Relaxed structures: Fm-3m YP(100) on Fd-3m PrPt2(100)

9 cells of YP(100) on 5 of PrPt2(100), with [01-1] along [01-3]; the film is strained by +2.1% and +2.1% in the plane and −0.3% along its normal. The learned potential PET-MAD placed the film on the substrate, for up to three pairs of terminations. DFT then relaxed up to 6 Å on each side of the interface, with the rest of the substrate held and the rest of the film rigid, and the same atoms of each slab alone.

The interface (45 P, 30 Pr, 60 Pt and 45 Y atoms), relaxed in r2SCAN+rVV10:
180
Lattice="5.4933 10.9866 0 -10.9866 5.4933 0 0 0 38.4" pbc="T T F"
Pr -2.754 2.756 7.066
Pr -8.248 8.249 7.066
Pr -2.754 8.249 7.066
Pr 2.739 8.249 7.066
Pr -2.754 13.743 7.066
Pt -9.668 5.498 8.02
Pt -6.813 5.49 8.024
Pt -4.175 5.498 8.02
Pt -1.32 5.49 8.024
Pt 1.319 5.498 8.02
Pt -6.813 10.983 8.024
Pt -4.175 10.991 8.02
Pt -1.32 10.983 8.024
Pt 1.319 10.991 8.02
Pt 4.173 10.983 8.024
Pr -5.498 2.75 8.98
Pr -0.005 2.75 8.98
Pr -5.498 8.243 8.98
Pr -0.005 8.243 8.98
Pr -5.498 13.737 8.98
Pt -2.747 1.387 9.907
Pt -2.753 4.106 9.904
Pt -8.24 6.881 9.907
Pt -2.747 6.881 9.907
Pt 2.747 6.881 9.907
Pt -8.246 9.599 9.904
Pt -2.753 9.599 9.904
Pt 2.74 9.599 9.904
Pt -2.747 12.374 9.907
Pt -2.753 15.092 9.904
Pr 0.001 0.005 10.929
Pr -5.493 5.498 10.929
Pr 0.001 5.498 10.929
Pr -5.493 10.991 10.929
Pr 0.001 10.991 10.929
Pt -4.116 2.747 11.896
Pt -1.368 2.748 11.887
Pt -9.609 8.24 11.896
Pt -6.861 8.241 11.887
Pt -4.116 8.24 11.896
Pt -1.368 8.241 11.887
Pt 1.377 8.24 11.896
Pt -6.861 13.735 11.887
Pt -4.116 13.733 11.896
Pt -1.368 13.735 11.887
Pr -8.259 5.516 12.855
Pr -2.74 5.47 12.864
Pr 2.747 5.493 12.868
Pr -2.753 11.011 12.864
Pr 2.767 10.965 12.855
Pt -0.061 1.371 13.85
Pt -5.501 4.134 13.796
Pt -5.594 6.888 13.828
Pt 0.07 6.868 13.786
Pt -5.563 9.615 13.784
Pt 0.1 9.596 13.827
Pt 0.008 12.35 13.797
Pt -5.432 15.112 13.848
Pt -0.066 4.111 13.865
Pt -5.428 12.372 13.866
Pr -2.757 2.652 14.829
Pr -2.743 8.241 14.766
Pr -2.732 13.83 14.827
Pr -8.334 8.197 14.86
Pr 2.841 8.285 14.859
Pt -4.106 5.574 15.621
Pt -1.385 10.909 15.623
Pt 1.394 5.475 15.697
Pt -1.374 5.729 15.715
Pt -4.117 10.753 15.713
Pt -6.885 11.007 15.697
Pt -6.857 5.405 15.789
Pt -9.602 5.591 15.761
Pt 4.112 10.889 15.762
Pt 1.367 11.075 15.789
Pr -5.485 8.076 16.922
Pr -0.005 8.411 16.925
Pr -5.492 2.748 17.116
Pr -0.072 3.158 17.099
Pr -5.42 13.326 17.095
Pt -2.803 4.063 17.341
Pt -2.689 12.42 17.341
Pt 2.68 6.887 17.584
Pt -8.172 9.595 17.584
Pt -2.83 6.787 17.747
Pt -8.257 6.858 17.746
Pt 2.769 9.624 17.747
Pt -2.661 9.695 17.746
Pt -8.326 4.182 17.772
Pt 2.836 12.301 17.771
P 1.753 8.195 19.502
P -7.238 8.287 19.5
P 0.022 4.501 19.921
Y -6.47 5.425 19.939
P -3.772 6.435 19.918
P -1.712 10.045 19.915
Y 0.986 11.056 19.939
P -5.505 11.98 19.921
P -1.728 0.987 19.956
P -5.489 2.747 20.012
P -3.755 15.494 19.958
Y -2.741 3.635 20.073
Y -1.029 7.231 20.072
Y -10.005 7.275 20.13
Y -4.455 9.247 20.072
Y 4.522 9.206 20.13
Y -8.234 10.988 20.063
Y -2.742 12.846 20.073
P -6.42 5.517 22.734
P 0.937 10.964 22.734
Y -1.847 0.937 22.793
Y -5.488 2.747 22.809
P -2.751 3.674 22.823
Y 0.007 4.559 22.794
Y -3.682 6.41 22.774
P -10.024 7.314 22.812
P -0.899 7.308 22.78
Y -7.308 8.238 22.822
Y 1.826 8.242 22.822
P -4.584 9.173 22.78
P 4.542 9.167 22.811
Y -1.801 10.071 22.774
P -8.235 10.987 22.797
Y -5.489 11.922 22.794
P -2.732 12.806 22.823
Y -3.635 15.543 22.793
P -1.826 0.916 25.602
P -5.488 2.747 25.602
Y -2.741 3.662 25.602
P -9.15 4.578 25.602
P 0.005 4.578 25.602
Y -6.404 5.493 25.602
P -3.657 6.409 25.602
Y -10.066 7.324 25.602
Y -0.91 7.324 25.602
P -7.319 8.24 25.602
P 1.836 8.24 25.602
Y -4.572 9.155 25.602
P -1.826 10.071 25.602
Y -8.235 10.987 25.602
Y 0.921 10.987 25.602
P -5.488 11.902 25.602
Y -2.741 12.818 25.602
Y -6.404 14.649 25.602
Y -1.824 0.919 28.438
P 0.918 1.835 28.408
Y -5.486 2.75 28.438
P -2.744 3.666 28.408
Y -9.148 4.581 28.438
Y 0.007 4.581 28.438
P -6.406 5.497 28.408
P 2.749 5.497 28.408
Y -3.655 6.412 28.438
P -0.913 7.328 28.408
Y -7.317 8.243 28.438
Y 1.838 8.243 28.438
P -4.575 9.159 28.408
P 4.58 9.159 28.408
Y -1.824 10.074 28.438
P 0.918 10.991 28.408
Y -5.486 11.905 28.438
P -2.744 12.822 28.408
Y -2.74 3.667 31.145
Y -6.403 5.498 31.145
Y -10.065 7.329 31.145
Y -0.909 7.329 31.145
Y -4.572 9.16 31.145
Y -8.234 10.991 31.145
Y 0.922 10.991 31.145
Y -2.74 12.822 31.145
Y -6.403 14.653 31.145
P -1.824 0.92 31.265
P -5.486 2.751 31.265
P -9.148 4.582 31.265
P 0.007 4.582 31.265
P -3.655 6.413 31.265
P -7.317 8.244 31.265
P 1.838 8.244 31.265
P -1.824 10.075 31.265
P -5.486 11.907 31.265

The strained slab of Fm-3m YP(100) alone (45 P and 45 Y atoms), relaxed in r2SCAN+rVV10:
90
Lattice="5.4933 10.9866 0 -10.9866 5.4933 0 0 0 25.6" pbc="T T F"
P -1.822 0.915 7.135
P -5.484 2.746 7.135
P -9.146 4.577 7.135
P 0.009 4.577 7.135
P -3.653 6.408 7.136
P -7.315 8.239 7.135
P 1.84 8.239 7.136
P -1.822 10.07 7.135
P -5.484 11.901 7.136
Y -2.738 3.662 7.259
Y -6.4 5.492 7.259
Y -10.062 7.324 7.259
Y -0.906 7.324 7.259
Y -4.569 9.155 7.259
Y -8.231 10.986 7.259
Y 0.925 10.986 7.259
Y -2.738 12.817 7.258
Y -6.4 14.648 7.259
Y -1.821 0.913 9.973
Y -5.484 2.745 9.973
P -2.737 3.66 9.991
Y -9.146 4.576 9.973
Y 0.01 4.576 9.973
P -6.4 5.492 9.991
Y -3.652 6.407 9.973
P -10.062 7.323 9.991
P -0.906 7.323 9.991
Y -7.315 8.238 9.973
Y 1.841 8.238 9.973
P -4.569 9.154 9.991
Y -1.821 10.069 9.973
P -8.231 10.985 9.991
P 0.925 10.985 9.991
Y -5.483 11.9 9.973
P -2.737 12.816 9.991
P -6.399 14.647 9.991
P -1.822 0.912 12.802
P -5.484 2.743 12.802
Y -2.737 3.659 12.802
P -9.146 4.575 12.802
P 0.009 4.574 12.802
Y -6.4 5.49 12.802
P -3.653 6.406 12.802
Y -10.062 7.321 12.802
Y -0.906 7.321 12.802
P -7.315 8.237 12.802
P 1.84 8.237 12.802
Y -4.568 9.152 12.802
P -1.822 10.068 12.802
Y -8.231 10.983 12.802
Y 0.925 10.983 12.802
P -5.484 11.899 12.802
Y -2.737 12.814 12.802
Y -6.4 14.646 12.802
Y -1.82 0.915 15.638
Y -5.482 2.747 15.638
P -2.74 3.663 15.608
Y -9.144 4.578 15.638
Y 0.011 4.578 15.638
P -6.402 5.494 15.608
Y -3.651 6.409 15.638
P -10.064 7.325 15.608
P -0.909 7.325 15.608
Y -7.313 8.24 15.638
Y 1.842 8.24 15.638
P -4.571 9.156 15.608
Y -1.82 10.071 15.638
P -8.233 10.987 15.608
P 0.922 10.987 15.608
Y -5.482 11.902 15.638
P -2.74 12.818 15.608
P -6.402 14.649 15.608
Y -2.736 3.663 18.345
Y -6.399 5.495 18.345
Y -10.061 7.326 18.345
Y -0.905 7.326 18.345
Y -4.567 9.157 18.345
Y -8.23 10.988 18.345
Y 0.926 10.988 18.345
Y -2.736 12.819 18.345
Y -6.399 14.65 18.345
P -1.82 0.917 18.465
P -5.482 2.748 18.465
P -9.144 4.579 18.465
P 0.011 4.579 18.465
P -3.651 6.41 18.465
P -7.313 8.241 18.465
P 1.842 8.241 18.465
P -1.82 10.072 18.465
P -5.482 11.903 18.465

The interface (45 P, 30 Pr, 60 Pt and 45 Y atoms), relaxed in r2SCAN+rVV10:
180
Lattice="5.4933 10.9866 0 -10.9866 5.4933 0 0 0 38.4" pbc="T T F"
Pt -6.534 5.481 6.92
Pt -1.041 5.481 6.92
Pt -6.534 10.975 6.92
Pt -1.041 10.975 6.92
Pt 4.452 10.975 6.92
Pr -5.332 2.754 7.227
Pr 0.162 2.754 7.227
Pr -5.331 8.248 7.227
Pr 0.162 8.248 7.227
Pr -5.331 13.741 7.227
Pt -2.835 4.137 8.453
Pt -8.312 6.843 8.462
Pt -2.819 6.843 8.462
Pt 2.675 6.843 8.462
Pt -8.328 9.63 8.453
Pt -2.835 9.63 8.453
Pt 2.659 9.63 8.453
Pt -2.819 12.336 8.462
Pt 2.675 12.336 8.462
Pt -2.835 15.123 8.453
Pr -10.904 5.499 9.419
Pr -5.411 5.499 9.419
Pr 0.082 5.499 9.419
Pr -5.411 10.992 9.419
Pr 0.082 10.992 9.419
Pt -4.144 2.744 10.39
Pt 1.349 2.744 10.39
Pt -1.383 2.751 10.361
Pt -6.876 8.244 10.361
Pt -4.144 8.238 10.39
Pt -1.383 8.244 10.361
Pt 1.349 8.238 10.39
Pt 4.111 8.244 10.361
Pt -4.144 13.731 10.39
Pt -1.383 13.738 10.361
Pr -8.196 5.491 11.351
Pr -2.703 5.491 11.351
Pr -8.196 10.984 11.351
Pr -2.703 10.984 11.351
Pr 2.79 10.984 11.351
Pt 0 1.373 12.35
Pt -5.493 4.12 12.35
Pt 0 4.12 12.35
Pt -5.493 6.867 12.35
Pt 0 6.867 12.35
Pt -5.493 9.613 12.35
Pt 0 9.613 12.35
Pt -5.493 12.36 12.35
Pt 0 12.36 12.35
Pt -5.493 15.107 12.35
Pr -2.725 2.73 13.32
Pr -8.213 8.231 13.318
Pr -2.763 8.234 13.284
Pr 2.758 8.252 13.313
Pr -2.734 13.733 13.32
Pt -6.892 5.482 14.233
Pt -1.413 5.492 14.244
Pt -1.423 10.948 14.215
Pt -4.19 5.415 14.294
Pt -9.649 5.53 14.297
Pt 1.367 5.524 14.301
Pt -6.881 10.955 14.254
Pt -4.164 11.009 14.349
Pt 1.355 10.999 14.252
Pt 4.111 11.005 14.351
Pr 0.068 2.847 15.248
Pr 0.003 8.197 15.177
Pr 0.053 13.625 15.21
Pr -5.486 13.74 15.229
Pr -5.425 8.196 15.252
Pt -2.73 4.064 16.123
Pt -2.837 6.889 16.056
Pt -2.722 15.066 16.125
Pt -8.233 6.904 16.158
Pt 2.868 6.892 16.192
Pt -8.212 9.584 16.217
Pt -2.785 9.604 16.219
Pt 2.529 9.553 16.176
Pt -2.56 12.384 16.227
Pt 2.596 12.332 16.301
Pr -0.014 0.121 17.217
Pr -5.731 5.284 17.243
Pr -0.202 10.802 17.253
Pr -5.389 11.007 17.328
Pr 0.38 5.602 17.356
Pt -1.249 2.849 17.906
Pt -6.604 8.072 17.943
Pt -1.553 8.056 18.015
Pt 4.091 8.475 18.03
Pt -4.097 13.782 17.951
P -0.434 1.772 19.892
P -4.299 3.864 19.884
P -7.805 5.552 19.89
Y -8.784 8.299 19.922
P -5.924 9.349 19.871
P 3.165 9.34 20.044
Y 2.276 12.087 19.974
P -4.212 12.706 20.046
Y -1.496 13.809 20.036
P 1.264 5.553 20.068
P -2.27 7.355 20.116
Y 0.489 8.336 20.137
Y -3.091 10.068 20.096
P -0.42 11.138 20.055
Y -1.54 4.656 20.17
Y -5.055 6.601 20.225
Y -7.053 12.035 20.213
Y -5.053 15.471 20.277
Y -4.199 3.744 22.848
Y -7.818 5.586 22.843
P -8.735 8.316 22.77
P -3.229 10.143 22.836
P 2.258 12.023 22.787
P -1.435 13.816 22.817
Y -0.496 1.914 22.851
P -1.44 4.627 22.872
Y 1.313 5.55 22.892
P -5.079 6.527 22.89
Y -2.294 7.421 22.903
P 0.436 8.335 22.874
Y -6.005 9.246 22.858
Y 3.158 9.265 22.882
Y -0.475 11.092 22.885
P -6.932 11.978 22.892
Y -4.155 12.859 22.879
P -5.064 15.638 22.918
P -0.499 1.917 25.673
P -4.161 3.749 25.673
Y -1.415 4.664 25.673
P -7.823 5.58 25.673
P 1.332 5.58 25.673
Y -5.077 6.495 25.673
P -2.33 7.411 25.673
Y -8.739 8.326 25.673
Y 0.417 8.326 25.673
P -5.992 9.242 25.673
P 3.163 9.242 25.673
Y -3.246 10.157 25.673
P -0.499 11.073 25.673
Y -6.908 11.989 25.673
Y 2.248 11.989 25.673
P -4.161 12.904 25.673
Y -1.415 13.82 25.673
Y -5.077 15.651 25.673
Y -0.497 1.921 28.509
Y -4.159 3.752 28.509
P -1.417 4.668 28.48
Y -7.822 5.583 28.509
Y 1.334 5.583 28.509
P -5.079 6.499 28.48
Y -2.328 7.414 28.509
P -8.742 8.33 28.48
P 0.414 8.33 28.48
Y -5.99 9.245 28.509
Y 3.165 9.245 28.509
P -3.248 10.161 28.48
Y -0.497 11.076 28.509
P -6.911 11.992 28.48
P 2.245 11.992 28.48
Y -4.159 12.907 28.509
P -1.417 13.823 28.48
P -5.079 15.655 28.48
Y -1.414 4.669 31.216
Y -5.076 6.5 31.216
Y -8.738 8.331 31.216
Y 0.418 8.331 31.216
Y -3.245 10.162 31.216
Y -6.907 11.993 31.216
Y 2.249 11.993 31.216
Y -1.414 13.824 31.216
Y -5.076 15.655 31.216
P -0.497 1.922 31.337
P -4.159 3.753 31.337
P -7.822 5.584 31.337
P 1.334 5.584 31.337
P -2.328 7.415 31.337
P -5.99 9.246 31.337
P 3.165 9.246 31.337
P -0.497 11.077 31.337
P -4.159 12.909 31.337

The interface (45 P, 30 Pr, 60 Pt and 45 Y atoms), relaxed in r2SCAN+rVV10:
180
Lattice="5.4933 10.9866 0 -10.9866 5.4933 0 0 0 38.4" pbc="T T F"
Pt -9.676 5.492 7.043
Pt -6.801 5.494 7.045
Pt -4.183 5.492 7.043
Pt -1.307 5.493 7.045
Pt 1.311 5.492 7.043
Pt -6.8 10.987 7.045
Pt -4.182 10.985 7.043
Pt -1.307 10.987 7.045
Pt 1.311 10.985 7.043
Pt 4.186 10.987 7.045
Pr -5.486 2.752 7.326
Pr 0.008 2.752 7.326
Pr -5.486 8.245 7.326
Pr 0.008 8.245 7.326
Pr -5.486 13.739 7.326
Pt -2.745 1.38 8.884
Pt -2.746 4.108 8.877
Pt -8.238 6.873 8.884
Pt -2.745 6.873 8.884
Pt 2.749 6.873 8.884
Pt -8.239 9.601 8.877
Pt -2.746 9.601 8.877
Pt 2.747 9.601 8.877
Pt -2.745 12.367 8.884
Pt -2.746 15.095 8.877
Pr 0 0.002 9.706
Pr -5.494 5.495 9.706
Pr 0 5.495 9.706
Pr -5.494 10.988 9.706
Pr 0 10.988 9.706
Pt -4.122 2.744 10.779
Pt -1.36 2.748 10.773
Pt 1.371 2.744 10.779
Pt -6.853 8.241 10.773
Pt -4.122 8.238 10.779
Pt -1.36 8.241 10.773
Pt 1.371 8.238 10.779
Pt -6.853 13.734 10.773
Pt -4.122 13.731 10.779
Pt -1.36 13.734 10.773
Pr -8.24 5.493 11.748
Pr -2.747 5.493 11.748
Pr 2.747 5.493 11.748
Pr -2.747 10.987 11.748
Pr 2.747 10.987 11.748
Pt 0.028 1.418 12.636
Pt -0.003 4.143 12.619
Pt -0.015 6.876 12.62
Pt -5.523 4.059 12.692
Pt -5.498 6.785 12.69
Pt -0.034 9.632 12.661
Pt -5.453 9.65 12.689
Pt -5.486 12.366 12.697
Pt -0.03 12.364 12.708
Pt -5.523 15.157 12.711
Pr -2.858 2.759 13.7
Pr -7.874 8.282 13.831
Pr -3.182 8.211 13.891
Pr -3.107 13.699 13.94
Pr 3.089 8.208 14.034
Pt -1.488 5.468 14.532
Pt 1.406 5.491 14.538
Pt -6.954 5.335 14.567
Pt -9.593 5.643 14.573
Pt 1.42 10.953 14.604
Pt 4.121 11.201 14.599
Pt -4.219 5.279 14.707
Pt -6.777 10.996 14.715
Pt -1.404 11.057 14.662
Pt -4.117 10.991 14.847
Pr -0.235 8.143 15.212
Pr -0.021 2.889 15.369
Pr -0.103 13.567 15.65
Pt -8.194 7.273 16.504
Pt -3.321 6.925 16.616
Pt 3.119 9.718 16.613
Pt -3.092 14.797 16.615
Pt -2.451 9.48 16.683
Pt -2.802 1.501 16.754
Pr -5.301 8.972 16.939
Pr -5.529 12.864 16.999
Pr -8.306 10.463 17.149
Pt -2.368 12.118 17.148
Pt -3.513 4.202 17.216
Pr -10.846 5.588 17.227
Pt 1.645 7.627 17.193
Pr -6.197 5.542 17.316
Pr -0.877 5.631 17.427
Pr 0.327 10.518 17.363
Pt 0.856 2.948 18.132
P -3.552 2.471 18.885
P -3.47 11.808 19.492
P -5.293 8.124 19.831
P 4.04 8.081 19.832
Y -2.496 9.026 19.756
Y 3.027 10.743 19.91
Y -0.813 12.823 19.87
P 0.23 0.786 20.011
P 1.968 4.511 19.99
P -7.021 4.587 19.969
Y -4.231 5.479 19.995
Y -8.037 7.31 20.037
Y 1.205 7.295 20.037
Y -4.209 14.538 20.042
Y -0.942 3.425 20.122
P -1.549 6.298 20.069
P 0.222 10.032 20.073
Y -6.165 10.88 20.129
P -4.313 5.368 22.746
P -2.532 9.076 22.685
P 2.972 10.904 22.702
P -0.687 12.745 22.694
Y 0.228 0.806 22.818
P -0.744 3.53 22.823
Y -7.07 4.499 22.797
Y 2.022 4.478 22.802
Y -1.597 6.337 22.829
P -8.01 7.244 22.779
P 1.168 7.246 22.791
Y -5.245 8.146 22.776
Y 3.918 8.139 22.777
Y 0.214 9.989 22.815
P -6.157 10.882 22.803
Y -3.41 11.788 22.778
P -4.312 14.532 22.765
Y -3.459 2.63 22.901
P 0.234 0.818 25.596
P -3.428 2.649 25.596
Y -0.682 3.565 25.596
P -7.09 4.48 25.596
P 2.065 4.48 25.596
Y -4.344 5.396 25.596
P -1.597 6.311 25.596
Y -8.006 7.227 25.596
Y 1.15 7.227 25.596
P -5.259 8.143 25.596
P 3.896 8.143 25.596
Y -2.513 9.058 25.596
P 0.234 9.974 25.596
Y -6.175 10.889 25.596
Y 2.981 10.889 25.596
P -3.428 11.805 25.596
Y -0.682 12.72 25.596
Y -4.344 14.551 25.596
Y 0.236 0.821 28.432
Y -3.426 2.652 28.432
P -0.684 3.569 28.402
Y -7.089 4.483 28.432
Y 2.067 4.483 28.432
P -4.346 5.4 28.402
Y -1.595 6.314 28.432
P -8.009 7.231 28.402
P 1.147 7.231 28.402
Y -5.257 8.146 28.432
Y 3.898 8.146 28.432
P -2.515 9.062 28.402
Y 0.236 9.977 28.432
P -6.178 10.893 28.402
P 2.978 10.893 28.402
Y -3.426 11.808 28.432
P -0.684 12.724 28.402
P -4.346 14.555 28.402
Y -0.681 3.569 31.139
Y -4.343 5.4 31.139
Y -8.005 7.231 31.139
Y 1.151 7.231 31.139
Y -2.512 9.063 31.139
Y -6.174 10.894 31.139
Y 2.982 10.894 31.139
Y -0.681 12.725 31.139
Y -4.343 14.556 31.139
P 0.236 0.823 31.26
P -3.426 2.654 31.26
P -7.089 4.485 31.26
P 2.067 4.485 31.26
P -1.595 6.316 31.26
P -5.257 8.147 31.26
P 3.898 8.147 31.26
P 0.236 9.978 31.26
P -3.426 11.809 31.26
